Relaxed crystal structures

InSi2Bi (I-42d), relaxed in r2SCAN+rVV10:
{"group": "I-42d", "cell": {"a": 6.126, "c": 12.259}, "sites": [["In", "4a", 0, 0, 0], ["Si", "8d", 0.2361, 0.25, 0.125], ["Bi", "4b", 0, 0, 0.5]]}
